Relaxed surfaces of ZnNNi3 (Pm-3m)

Miller indices refer to the conventional cell with roughly a = 3.7 Å. A slab's termination, or an adsorbate's site, needn't be the most stable one. Unless it was free, the lattice is the bulk crystal's, which may come from another functional.

A (100) slab (2 N, 6 Ni and 2 Zn atoms), relaxed in RPBE with the first 5 atoms held:
10
Lattice="3.7994 0 0 0 3.7994 0 0 0 19.6791" pbc="T T F"
Zn 0 0 5.692
Ni 1.9 1.9 5.799
Ni 1.9 0 7.64
Ni 0 1.9 7.64
N 1.9 1.9 7.64
Zn 0 0 9.54
Ni 1.9 1.9 9.543
Ni 1.9 0 11.328
Ni 0 1.9 11.328
N 1.9 1.9 11.491

A (100) slab with CO2H added as an adsorbate (1 C, 1 H, 4 N, 12 Ni, 2 O and 4 Zn atoms), relaxed in RPBE with the first 10 atoms held:
24
Lattice="3.7994 3.7994 0 -3.7994 3.7994 0 0 0 19.6791" pbc="T T F"
N -1.9 1.9 5.692
N 1.9 1.9 5.692
Ni 0 1.9 5.857
Ni -1.9 3.799 5.857
Ni 1.9 3.799 5.857
Ni 0 5.699 5.857
Zn 0 0 7.64
Ni -1.9 1.9 7.64
Ni 1.9 1.9 7.64
Zn 0 3.799 7.64
Ni -1.9 3.794 9.37
Ni 1.9 3.8 9.501
N -1.9 1.909 9.599
Ni 0.004 1.908 9.553
N -1.9 5.682 9.584
Ni -0.004 5.708 9.553
Ni -1.9 2.224 11.407
Zn 0.217 3.828 11.364
Zn 3.582 3.828 11.364
Ni -1.9 5.284 11.452
C -1.9 4.37 13.139
O -1.9 3.088 13.219
H 1.9 2.119 14.228
O -1.9 4.954 14.366

A (100) slab with CO2H added as an adsorbate (1 C, 1 H, 4 N, 12 Ni, 2 O and 4 Zn atoms), relaxed in RPBE with the first 10 atoms held:
24
Lattice="3.7994 3.7994 0 -3.7994 3.7994 0 0 0 19.6791" pbc="T T F"
N -1.9 1.9 5.692
N 1.9 1.9 5.692
Ni 0 1.9 5.857
Ni -1.9 3.799 5.857
Ni 1.9 3.799 5.857
Ni 0 5.699 5.857
Zn 0 0 7.64
Ni -1.9 1.9 7.64
Ni 1.9 1.9 7.64
Zn 0 3.799 7.64
N -1.898 1.902 9.547
Ni 1.916 3.8 9.501
Ni 0 5.715 9.499
Ni 0 1.886 9.564
N 1.902 1.902 9.561
Ni -1.913 3.8 9.562
Ni 1.861 5.664 11.344
Zn 0.016 3.816 11.383
Zn 3.735 3.738 11.497
Ni -1.898 5.696 11.453
C -2.349 5.24 13.247
O -3.243 4.349 13.425
H -1.176 6.406 14.191
O -1.85 5.733 14.404

A (100) slab (4 N, 12 Ni and 4 Zn atoms), relaxed in RPBE with the first 10 atoms held:
20
Lattice="3.7994 3.7994 0 -3.7994 3.7994 0 0 0 19.6791" pbc="T T F"
N -1.9 1.9 5.692
N 1.9 1.9 5.692
Ni 0 1.9 5.857
Ni -1.9 3.799 5.857
Ni 1.9 3.799 5.857
Ni 0 5.699 5.857
Zn 0 0 7.64
Ni -1.9 1.9 7.64
Ni 1.9 1.9 7.64
Zn 0 3.799 7.64
Ni 0 1.9 9.521
Ni -1.9 3.8 9.515
Ni 1.9 3.8 9.527
Ni 0 5.699 9.521
N -1.9 1.9 9.557
N 1.9 1.9 9.557
Ni -1.9 1.908 11.388
Ni -1.9 5.691 11.388
Zn 0.002 3.8 11.484
Zn 3.798 3.8 11.484

A (100) slab with CO2H added as an adsorbate (1 C, 1 H, 4 N, 12 Ni, 2 O and 4 Zn atoms), relaxed in RPBE with the first 10 atoms held:
24
Lattice="3.7994 3.7994 0 -3.7994 3.7994 0 0 0 19.6791" pbc="T T F"
N -1.9 1.9 5.692
N 1.9 1.9 5.692
Ni 0 1.9 5.857
Ni -1.9 3.799 5.857
Ni 1.9 3.799 5.857
Ni 0 5.699 5.857
Zn 0 0 7.64
Ni -1.9 1.9 7.64
Ni 1.9 1.9 7.64
Zn 0 3.799 7.64
Ni 1.9 3.799 9.395
Ni 0 1.9 9.53
Ni -1.9 3.799 9.521
Ni 0 5.699 9.53
N 1.9 1.912 9.594
N 1.899 5.687 9.594
Zn -3.655 3.799 11.295
Zn -0.145 3.8 11.296
Ni 1.9 2.206 11.421
Ni 1.9 5.392 11.421
O 1.9 2.645 13.336
O 1.9 4.954 13.336
C 1.901 3.799 13.878
H 1.904 3.799 14.984

A (100) slab with CO2H added as an adsorbate (1 C, 1 H, 4 N, 12 Ni, 2 O and 4 Zn atoms), relaxed in RPBE with the first 10 atoms held:
24
Lattice="3.7994 3.7994 0 -3.7994 3.7994 0 0 0 19.6791" pbc="T T F"
N -1.9 1.9 5.692
N 1.9 1.9 5.692
Ni 0 1.9 5.857
Ni -1.9 3.799 5.857
Ni 1.9 3.799 5.857
Ni 0 5.699 5.857
Zn 0 0 7.64
Ni -1.9 1.9 7.64
Ni 1.9 1.9 7.64
Zn 0 3.799 7.64
N -1.893 1.893 9.54
Ni 0.007 1.927 9.549
Ni -1.876 3.792 9.505
Ni 0.007 5.675 9.506
Ni 1.871 3.792 9.55
N -1.891 5.69 9.579
Ni -1.902 1.904 11.338
Zn -3.797 3.797 11.308
Ni -1.846 5.643 11.414
Zn 0.031 3.768 11.51
O -1.793 5.593 13.35
O -0.174 3.991 13.563
C -1.018 4.829 14.009
H -1.095 4.913 15.111
